Relaxed point defects in AgMgHgTlS4 (I-4)

Each is one defect in a periodic cell, named by the atoms that it adds and removes. Nearby atoms may have rearranged, and its site needn't be the most stable one. Unless it was free, the lattice is the bulk crystal's, which may come from another functional.

One Ag vacancy (Ag7Hg8Mg8S32Tl8), relaxed in r2SCAN:
63
Lattice="-11.7042 0 0 0 -11.7042 0 17.5562 17.5562 11.6574" pbc="T T T"
Mg -8.797 -8.799 0.025
Ag -5.852 -5.852 0
Ag 0 -5.852 0.006
Mg -2.907 -2.905 0.025
S -1.453 -1.398 1.288
S 1.453 1.398 1.288
S -1.502 -7.357 1.407
S -7.365 -7.347 1.408
S -4.339 -4.357 1.408
S 1.502 -4.347 1.407
S -7.358 -1.498 1.4
S -4.347 1.498 1.4
Hg -0.074 -2.831 2.82
Hg 0.074 2.831 2.82
Tl -2.908 -5.855 2.921
Tl 2.908 -5.849 2.921
Hg -5.854 -2.913 2.919
Tl -2.875 -0.033 2.861
Tl 2.875 0.033 2.861
Hg -5.851 2.913 2.919
S -1.405 -4.412 4.409
S 4.422 -4.436 4.433
S -4.404 -1.407 4.418
S 1.432 -1.429 4.411
S -1.432 1.429 4.411
S 4.404 1.407 4.418
S -4.422 4.436 4.433
S 1.405 4.412 4.409
Mg 0 0 5.806
Mg 5.852 0 5.829
Ag -2.915 2.926 5.833
Ag 2.926 2.937 5.825
Mg 0 5.852 5.829
Ag -2.926 8.767 5.825
Ag 2.915 8.778 5.833
Mg 5.852 5.852 5.851
S 1.416 1.43 7.225
S 7.259 1.448 7.239
S 4.423 4.42 7.246
S 10.264 4.447 7.249
S 1.44 7.257 7.249
S 7.281 7.284 7.246
S 4.445 10.256 7.239
S 10.288 10.274 7.225
Tl 11.707 2.944 8.737
Tl 11.701 8.76 8.737
Hg 2.939 11.706 8.738
Hg 8.765 11.703 8.738
Tl 5.886 2.977 8.796
Hg 8.683 5.778 8.838
Hg 3.022 5.927 8.838
Tl 5.819 8.727 8.796
S 13.199 10.191 10.25
S 10.209 13.217 10.25
S 13.209 4.35 10.251
S 10.199 7.354 10.251
S 7.351 10.199 10.258
S 4.354 13.21 10.258
S 7.25 4.399 10.37
S 4.454 7.305 10.37
Mg 14.651 8.759 11.632
Mg 8.757 14.649 11.632
Ag 11.704 5.852 11.651
